Relaxed structures: Immm Nb3B4(001) on Ccce AuSn4(010)

4 cells of Nb3B4(001) on 1 of AuSn4(010), with [100] along [001]; the film is strained by +3.7% and −1.0% in the plane and −0.4% along its normal. The learned potential PET-MAD placed the film on the substrate, for up to three pairs of terminations. DFT then relaxed up to 6 Å on each side of the interface, with the rest of the substrate held and the rest of the film rigid, and the same atoms of each slab alone.

The strained slab of Immm Nb3B4(001) alone (32 B and 24 Nb atoms), relaxed in r2SCAN+rVV10:
56
Lattice="6.5157 0 0 0 6.5326 0 0 0 25.6" pbc="T T F"
Nb 1.192 3.109 6.77
Nb 4.45 3.109 6.77
Nb 1.192 6.375 6.77
Nb 4.45 6.375 6.77
B 2.821 1.476 7.439
B 6.079 1.476 7.439
B 2.821 4.742 7.439
B 6.079 4.742 7.439
B 1.192 1.476 8.366
B 4.45 1.476 8.366
B 1.192 4.742 8.366
B 4.45 4.742 8.366
Nb 2.821 3.109 9.297
Nb 6.079 3.109 9.297
Nb 2.821 6.375 9.297
Nb 6.079 6.375 9.297
B 1.192 1.476 10.192
B 4.45 1.476 10.192
B 1.192 4.742 10.192
B 4.45 4.742 10.192
B 2.821 1.476 11.156
B 6.079 1.476 11.156
B 2.821 4.742 11.156
B 6.079 4.742 11.156
Nb 1.192 3.109 11.889
Nb 4.45 3.109 11.889
Nb 1.192 6.375 11.889
Nb 4.45 6.375 11.889
Nb 2.821 1.476 13.71
Nb 6.079 1.476 13.71
Nb 2.821 4.742 13.71
Nb 6.079 4.742 13.71
B 1.191 3.109 14.436
B 4.448 3.109 14.436
B 1.191 6.376 14.436
B 4.448 6.376 14.436
B 2.817 3.108 15.393
B 6.075 3.108 15.393
B 2.817 6.375 15.393
B 6.075 6.375 15.393
Nb 1.188 1.475 16.288
Nb 4.445 1.475 16.288
Nb 1.188 4.741 16.288
Nb 4.445 4.741 16.288
B 2.817 3.108 17.178
B 6.075 3.108 17.178
B 2.817 6.374 17.178
B 6.075 6.374 17.178
B 1.188 3.105 18.132
B 4.446 3.105 18.132
B 1.188 6.371 18.132
B 4.446 6.371 18.132
Nb 2.818 1.474 18.817
Nb 6.076 1.474 18.817
Nb 2.818 4.741 18.817
Nb 6.076 4.741 18.817
